Relaxed structures: Fm-3m Al(111) on P4/mmm TiAl(101)

4 cells of Al(111) on 2 of TiAl(101), with [1-10] along [010]; the film is strained by +1.3% and −0.2% in the plane and −0.2% along its normal. The learned potential PET-MAD placed the film on the substrate, for up to three pairs of terminations. DFT then relaxed up to 6 Å on each side of the interface, with the rest of the substrate held and the rest of the film rigid, and the same atoms of each slab alone.

The interface (Al34Ti10), relaxed in r2SCAN+rVV10:
44
Lattice="-5.6124 0 0 -2.8062 -4.9365 0 0 0 36" pbc="T T F"
Al -7.017 -3.885 6.508
Al -4.211 -3.885 6.508
Ti -5.614 -1.431 6.629
Ti -2.808 -1.431 6.629
Ti -5.614 -4.78 8.909
Ti -2.807 -4.78 8.909
Al -4.208 -2.311 8.886
Al -1.402 -2.311 8.886
Ti -5.612 -3.19 11.198
Ti -2.806 -3.19 11.198
Al -4.209 -0.722 11.198
Al -1.403 -0.722 11.198
Al -7.014 -4.085 13.505
Al -4.208 -4.085 13.505
Ti -5.608 -1.633 13.507
Ti -2.802 -1.633 13.507
Al -7.014 -2.484 15.798
Al -4.208 -2.484 15.798
Ti -5.612 -0.008 15.803
Ti -2.806 -0.008 15.803
Al -5.63 -3.359 18.084
Al -2.824 -3.359 18.084
Al -4.216 -0.857 18.081
Al -1.41 -0.857 18.081
Al -7.039 -4.167 20.392
Al -4.233 -4.167 20.392
Al -5.635 -1.703 20.383
Al -2.828 -1.703 20.383
Al -7.039 -2.528 22.684
Al -4.233 -2.528 22.684
Al -5.636 -0.06 22.684
Al -2.83 -0.06 22.684
Al -5.636 -3.351 24.975
Al -2.83 -3.351 24.975
Al -4.233 -0.883 24.975
Al -1.427 -0.883 24.975
Al -7.035 -4.183 27.262
Al -4.229 -4.183 27.262
Al -5.632 -1.714 27.262
Al -2.826 -1.714 27.262
Al -7.036 -2.547 29.574
Al -4.23 -2.547 29.574
Al -5.633 -0.079 29.574
Al -2.827 -0.079 29.574

The strained slab of Fm-3m Al(111) alone (Al24), relaxed in r2SCAN+rVV10:
24
Lattice="-5.6124 0 0 -2.8062 -4.9365 0 0 0 25.6" pbc="T T F"
Al -5.619 -3.348 7.056
Al -2.813 -3.348 7.056
Al -4.216 -0.879 7.056
Al -1.41 -0.879 7.056
Al -7.021 -4.179 9.368
Al -4.215 -4.179 9.368
Al -5.618 -1.711 9.368
Al -2.812 -1.711 9.368
Al -7.024 -2.543 11.654
Al -4.218 -2.543 11.654
Al -5.621 -0.075 11.654
Al -2.815 -0.075 11.654
Al -5.621 -3.366 13.945
Al -2.815 -3.366 13.945
Al -4.218 -0.897 13.945
Al -1.412 -0.897 13.945
Al -7.021 -4.197 16.232
Al -4.215 -4.197 16.232
Al -5.618 -1.729 16.232
Al -2.812 -1.729 16.232
Al -7.022 -2.561 18.544
Al -4.216 -2.561 18.544
Al -5.619 -0.093 18.544
Al -2.813 -0.093 18.544
